Relaxed structures: I4/mmm Bi2O2Se(112) on P-3m1 SrMg2As2(10-11)

2 cells of Bi2O2Se(112) on 2 of SrMg2As2(10-11), with [1-31] along [2-1-1-3]; the film is strained by +3.1% and −3.6% in the plane and +0.4% along its normal. The learned potential PET-MAD placed the film on the substrate, for up to three pairs of terminations. DFT then relaxed up to 6 Å on each side of the interface, with the rest of the substrate held and the rest of the film rigid, and the same atoms of each slab alone.

The interface (24 As, 36 Bi, 24 Mg, 36 O, 18 Se and 12 Sr atoms), relaxed in r2SCAN+rVV10:
150
Lattice="2.201 8.3142 0 -8.804 0 0 0 0 56" pbc="T T F"
Mg -6.604 4.292 7.423
Mg -2.203 4.292 7.423
As -4.403 5.594 7.835
As -0.001 5.594 7.835
Sr -6.605 7.932 8.102
Sr -2.203 7.932 8.102
As -6.605 1.861 8.335
As -2.203 1.861 8.335
Mg -4.403 3.102 9.173
Mg -0.001 3.102 9.173
Mg -4.403 6.01 10.481
Mg -0.001 6.01 10.481
As -6.605 7.331 11.228
As -2.203 7.331 11.228
Sr -6.605 1.328 11.502
Sr -2.203 1.328 11.502
As -4.403 3.625 11.771
As -0.001 3.625 11.771
Mg -6.603 4.927 12.492
Mg -2.201 4.927 12.492
Mg -6.603 7.78 13.88
Mg -2.201 7.78 13.88
As -6.603 0.765 14.64
As -2.201 0.765 14.64
Sr -4.402 3.07 14.88
Sr 0 3.07 14.88
As -6.603 5.376 15.12
As -2.201 5.376 15.12
Mg -4.402 6.675 15.88
Mg 0 6.675 15.88
Mg -6.603 1.213 17.268
Mg -2.201 1.213 17.268
As -4.402 2.513 18.027
As 0 2.513 18.027
Sr -6.603 4.818 18.268
Sr -2.201 4.818 18.268
As -4.402 7.124 18.508
As 0 7.124 18.508
Mg -4.402 0.109 19.268
Mg 0 0.109 19.268
Mg -4.402 2.961 20.656
Mg 0 2.961 20.656
As -2.198 4.246 21.377
As -6.612 4.281 21.425
Sr -4.42 6.536 21.701
Sr 0.02 6.574 21.671
As 0.019 0.522 21.918
As -4.399 0.574 21.878
Mg -6.643 1.88 22.591
Mg -2.13 1.836 22.705
Mg -2.094 4.662 23.942
Mg -6.692 4.697 24.102
Sr -2.251 8.26 24.812
As -0.053 6.068 24.895
As -4.348 5.888 24.985
As -6.555 2.253 25.209
As -1.989 2.29 25.33
Sr -6.542 8.239 25.383
Mg -4.247 3.355 25.741
Mg -1.403 4.737 26.784
Bi -6.979 3.775 27.506
Bi -1.361 8.165 28.055
O -0.35 3.96 28.245
O -1.997 6.018 28.226
Se 1.532 7.188 28.323
O -7.573 1.88 28.377
Se -4.167 2.933 28.368
O -3.524 8.156 28.425
Bi -4.204 6.14 28.881
Bi -0.856 1.865 28.956
Bi -6.328 1.233 30.065
Bi -0.767 5.272 30.075
O -3.018 5.37 30.727
Se -3.3 0.119 30.757
O 0.258 1.199 30.79
O -1.389 3.256 30.77
Se -6.586 4.357 30.839
O -4.715 7.396 30.763
Bi 1.931 7.337 31.41
Bi -3.604 3.301 31.453
Bi -0.131 2.554 32.607
Bi -3.462 6.747 32.579
O -0.682 0.475 33.288
Se -5.896 1.523 33.287
O -2.314 2.562 33.28
O -3.983 4.632 33.288
Se -0.393 5.68 33.287
O -5.616 6.719 33.28
Bi -2.88 0.44 33.997
Bi -6.182 4.597 33.997
Bi -2.698 3.966 35.083
Bi -5.999 8.123 35.083
O -3.257 1.855 35.803
Se 0.333 2.903 35.802
O -4.89 3.942 35.795
O -6.558 6.012 35.803
Se -2.969 7.06 35.802
O 0.613 8.099 35.795
Bi -5.455 1.82 36.513
Bi 0.047 5.977 36.513
Bi -1.972 1.189 37.598
Bi -5.273 5.346 37.598
Se -7.745 0.126 38.318
O -4.163 1.165 38.31
O -5.832 3.235 38.318
Se -2.243 4.283 38.318
O 1.339 5.322 38.31
O -0.33 7.392 38.318
Bi 0.773 3.2 39.028
Bi -2.528 7.357 39.028
Bi -4.547 2.569 40.113
Bi 0.956 6.726 40.113
O -5.106 0.458 40.834
Se -1.516 1.506 40.833
O -6.739 2.545 40.826
O 0.397 4.615 40.834
Se -4.818 5.663 40.833
O -1.236 6.702 40.826
Bi -7.305 0.423 41.543
Bi -1.802 4.58 41.543
Bi -7.122 3.949 42.629
Bi -1.62 8.106 42.629
O -7.681 1.838 43.349
Se -4.092 2.886 43.349
O -0.51 3.925 43.341
O -2.179 5.995 43.349
Se 1.411 7.043 43.349
O -3.811 8.082 43.341
Bi -1.076 1.802 44.059
Bi -4.377 5.96 44.059
Bi -6.429 1.154 45.215
Bi -0.926 5.311 45.215
Se -3.384 0.096 45.881
O 0.206 1.163 45.873
O -1.448 3.204 45.869
Se -6.685 4.253 45.881
O -3.095 5.32 45.873
O -4.749 7.361 45.869
Bi -3.712 3.155 46.609
Bi 1.79 7.312 46.609
Bi -0.378 2.415 47.687
Bi -3.679 6.573 47.687
O -0.898 0.373 48.254
Se -5.887 1.509 48.264
O -2.478 2.407 48.253
O -4.2 4.53 48.254
Se -0.385 5.666 48.264
O -5.779 6.564 48.253
Bi -3.048 0.308 48.614
Bi -6.35 4.465 48.614

The strained slab of I4/mmm Bi2O2Se(112) alone (36 Bi, 36 O and 18 Se atoms), relaxed in r2SCAN+rVV10:
90
Lattice="2.201 8.3142 0 -8.804 0 0 0 0 33.6" pbc="T T F"
Bi -6.974 4.05 6.482
Bi -1.471 8.207 6.482
Se -4.105 2.863 6.834
Se 1.398 7.02 6.834
O -7.529 1.957 6.862
O -0.304 3.996 6.865
O -2.027 6.114 6.862
O -3.606 8.153 6.865
Bi -0.833 1.948 7.43
Bi -4.134 6.105 7.43
Bi -6.321 1.196 8.513
Bi -0.819 5.353 8.513
Se -3.303 0.123 9.214
O 0.232 1.157 9.237
O -1.423 3.194 9.235
Se -6.604 4.28 9.215
O -3.07 5.313 9.237
O -4.724 7.351 9.235
Bi -3.599 3.196 9.851
Bi 1.903 7.354 9.851
Bi -0.186 2.523 11.089
Bi -3.487 6.68 11.089
O -0.7 0.432 11.765
Se -5.914 1.48 11.765
O -2.333 2.519 11.757
O -4.002 4.589 11.765
Se -0.412 5.637 11.765
O -5.634 6.677 11.757
Bi -2.899 0.397 12.475
Bi -6.2 4.554 12.475
Bi -2.716 3.923 13.56
Bi -6.018 8.08 13.56
O -3.275 1.812 14.281
Se 0.314 2.86 14.28
O -4.908 3.9 14.273
O -6.577 5.969 14.281
Se -2.987 7.017 14.28
O 0.595 8.057 14.273
Bi -5.474 1.777 14.99
Bi 0.029 5.934 14.99
Bi -1.99 1.146 16.076
Bi -5.292 5.303 16.076
Se -7.764 0.083 16.795
O -4.182 1.123 16.788
O -5.851 3.192 16.796
Se -2.261 4.24 16.795
O 1.321 5.28 16.788
O -0.348 7.349 16.796
Bi 0.755 3.157 17.506
Bi -2.547 7.314 17.506
Bi -4.566 2.526 18.591
Bi 0.937 6.683 18.591
O -5.125 0.415 19.311
Se -1.535 1.463 19.311
O -6.757 2.502 19.304
O 0.378 4.572 19.311
Se -4.836 5.62 19.311
O -1.255 6.66 19.304
Bi -7.323 0.38 20.021
Bi -1.821 4.537 20.021
Bi -7.141 3.906 21.107
Bi -1.638 8.063 21.107
O -7.7 1.795 21.827
Se -4.11 2.843 21.826
O -0.528 3.882 21.819
O -2.197 5.952 21.827
Se 1.392 7 21.826
O -3.83 8.04 21.819
Bi -1.094 1.76 22.536
Bi -4.396 5.917 22.536
Bi -6.447 1.111 23.693
Bi -0.945 5.268 23.693
O -1.466 3.161 24.346
O -4.768 7.318 24.346
Se -3.402 0.054 24.358
O 0.188 1.12 24.35
Se -6.704 4.211 24.358
O -3.114 5.277 24.35
Bi -3.731 3.112 25.087
Bi 1.772 7.269 25.087
Bi -0.396 2.373 26.164
Bi -3.698 6.53 26.164
O -0.917 0.33 26.732
Se -5.905 1.467 26.742
O -2.496 2.364 26.731
O -4.218 4.487 26.732
Se -0.403 5.624 26.742
O -5.798 6.521 26.731
Bi -3.067 0.265 27.092
Bi -6.368 4.423 27.092
